Relaxed crystal structures

BaLaMgSbO6 (Pc), relaxed in r2SCAN:
{"group": "Pn", "cell": {"a": 5.714, "b": 5.723, "c": 8.042, "beta": 89.9}, "sites": [["La", "2a", 0.997, 0.7771, 0.25], ["Ba", "2a", 0.0076, 0.7442, 0.7491], ["Mg", "2a", 0.5064, 0.7459, -0.0014], ["Sb", "2a", 0.0076, 0.2526, -0.0012], ["O", "2a", 0.0472, 0.2306, 0.2428], ["O", "2a", 0.9293, 0.2538, 0.7562], ["O", "2a", 0.7618, 0.0083, 0.0246], ["O", "2a", 0.2768, 0.4677, 0.9616], ["O", "2a", 0.7489, -0.0034, 0.4692], ["O", "2a", 0.294, 0.4785, 0.5359]]}

NaLaMgTeO6 (P21), relaxed in r2SCAN:
{"group": "P2_1", "cell": {"a": 5.553, "b": 5.539, "c": 7.896, "beta": 90.25}, "sites": [["La", "2a", 0.752, 0.02, -0.0008], ["Na", "2a", 0.7588, 0.9893, 0.4995], ["Mg", "2a", 0.2502, 0.0041, 0.7307], ["Te", "2a", 0.7461, 0.5027, 0.7424], ["O", "2a", 0.807, 0.4965, 0.992], ["O", "2a", 0.6723, 0.5199, 0.5133], ["O", "2a", 0.4868, 0.2803, 0.7968], ["O", "2a", 0.0134, 0.7179, 0.734], ["O", "2a", 0.476, 0.2614, 0.202], ["O", "2a", 0.0443, 0.7302, 0.2693]]}

NaLaMgTeO6 (Pc), relaxed in r2SCAN:
{"group": "Pn", "cell": {"a": 5.532, "b": 5.553, "c": 7.833, "beta": 89.94}, "sites": [["La", "2a", 0.995, 0.7785, 0.25], ["Na", "2a", 0.0069, 0.7251, 0.7503], ["Mg", "2a", 0.5011, 0.746, 0.9987], ["Te", "2a", 0.0018, 0.2533, 0.9995], ["O", "2a", 0.0724, 0.2367, 0.2389], ["O", "2a", 0.93, 0.2645, 0.759], ["O", "2a", 0.7314, 0.0409, 0.035], ["O", "2a", 0.2738, 0.4602, 0.9616], ["O", "2a", 0.7111, 0.019, 0.4601], ["O", "2a", 0.2969, 0.4735, 0.5359]]}

LiSrLa3ZnSb2O12 (P1), relaxed in r2SCAN:
{"group": "P1", "cell": {"a": 5.636, "b": 5.7, "c": 7.995, "alpha": 90.02, "beta": 90.08, "gamma": 90.01}, "sites": [["La", "1a", 0.995, 0.79, 0.25], ["La", "1a", 0.4911, 0.2057, 0.7643], ["Sr", "1a", 0.0118, 0.7189, 0.7611], ["La", "1a", 0.5097, 0.2914, 0.2504], ["Li", "1a", 0.4999, 0.7479, 1.0011], ["Zn", "1a", 0.003, 0.2539, 0.5091], ["Sb", "1a", 0.0033, 0.2539, 0.0051], ["Sb", "1a", 0.502, 0.7499, 0.5072], ["O", "1a", 0.0825, 0.2356, 0.2516], ["O", "1a", 0.5762, 0.7801, 0.7442], ["O", "1a", 0.9173, 0.2672, 0.7624], ["O", "1a", 0.4178, 0.7257, 0.2674], ["O", "1a", 0.7252, 0.0508, 0.0491], ["O", "1a", 0.2247, 0.96, 0.5424], ["O", "1a", 0.2867, 0.4495, 0.9697], ["O", "1a", 0.782, 0.5443, 0.4561], ["O", "1a", 0.7089, 0.0287, 0.4532], ["O", "1a", 0.2069, 0.978, 0.9715], ["O", "1a", 0.3095, 0.4606, 0.5496], ["O", "1a", 0.8011, 0.5289, 0.0528]]}

LiSrLa3ZnSb2O12 (P21), relaxed in r2SCAN:
{"group": "P2_1", "cell": {"a": 11.275, "b": 5.7, "c": 7.98, "beta": 90.07}, "sites": [["La", "2a", 0.3698, 0.04, 0.0088], ["Sr", "2a", 0.8699, 0.0339, -0.0049], ["La", "2a", 0.3806, 0.9574, 0.4977], ["La", "2a", 0.8761, 0.9615, 0.5028], ["Zn", "2a", 0.1253, -0.0032, 0.7565], ["Li", "2a", 0.6263, -0.0004, 0.7489], ["Sb", "2a", 0.3746, 0.4967, 0.7506], ["Sb", "2a", 0.8752, 0.5001, 0.7515], ["O", "2a", 0.4179, 0.4727, 0.9902], ["O", "2a", 0.9115, 0.4819, 0.9921], ["O", "2a", 0.3327, 0.5239, 0.5107], ["O", "2a", 0.8358, 0.5153, 0.5036], ["O", "2a", 0.2358, 0.2909, 0.7899], ["O", "2a", 0.7335, 0.3018, 0.7826], ["O", "2a", 0.0143, 0.7069, 0.7005], ["O", "2a", 0.5148, 0.6978, 0.7071], ["O", "2a", 0.2262, 0.2772, 0.218], ["O", "2a", 0.7219, 0.285, 0.2051], ["O", "2a", 0.0215, 0.7235, 0.2996], ["O", "2a", 0.525, 0.7191, 0.2991]]}

LiSrLa3ZnSb2O12 (R3), relaxed in r2SCAN:
{"group": "R3", "cell": {"a": 5.692, "c": 27.211}, "sites": [["Sb", "3a", 0, 0, 0], ["Sb", "3a", 0, 0, 0.4996], ["Li", "3a", 0, 0, 0.2502], ["Zn", "3a", 0, 0, 0.7486], ["La", "3a", 0, 0, 0.125], ["Sr", "3a", 0, 0, 0.371], ["La", "3a", 0, 0, 0.6239], ["La", "3a", 0, 0, 0.8776], ["O", "9b", 0.9037, 0.6787, 0.0414], ["O", "9b", 0.0791, 0.3128, 0.9573], ["O", "9b", 0.9159, 0.6815, 0.5405], ["O", "9b", 0.0861, 0.3258, 0.4596]]}

LiSrLa3ZnSb2O12 (Pc), relaxed in r2SCAN:
{"group": "Pc", "cell": {"a": 9.762, "b": 5.703, "c": 9.774, "beta": 109.56}, "sites": [["La", "2a", 0.621, 0.7929, 0.371], ["La", "2a", 0.1166, 0.7916, 0.8719], ["Sr", "2a", 0.3862, 0.7151, 0.6327], ["La", "2a", 0.8673, 0.7109, 0.1296], ["Zn", "2a", 0.2513, 0.7453, 0.2543], ["Li", "2a", 0.7425, 0.7502, 0.7489], ["Sb", "2a", 0.0001, 0.2545, 0.0018], ["Sb", "2a", 0.4967, 0.2494, 0.5025], ["O", "2a", 0.1592, 0.2259, 0.9204], ["O", "2a", 0.6569, 0.2295, 0.4191], ["O", "2a", 0.8372, 0.2739, 0.0793], ["O", "2a", 0.3323, 0.2674, 0.5811], ["O", "2a", 0.3775, 0.0411, 0.3437], ["O", "2a", 0.8812, 0.0505, 0.8424], ["O", "2a", 0.6216, 0.4466, 0.6628], ["O", "2a", 0.1134, 0.4586, 0.1664], ["O", "2a", 0.5839, 0.0211, 0.1258], ["O", "2a", 0.0744, 0.0293, 0.6268], ["O", "2a", 0.4213, 0.4668, 0.881], ["O", "2a", 0.9229, 0.4657, 0.3807]]}
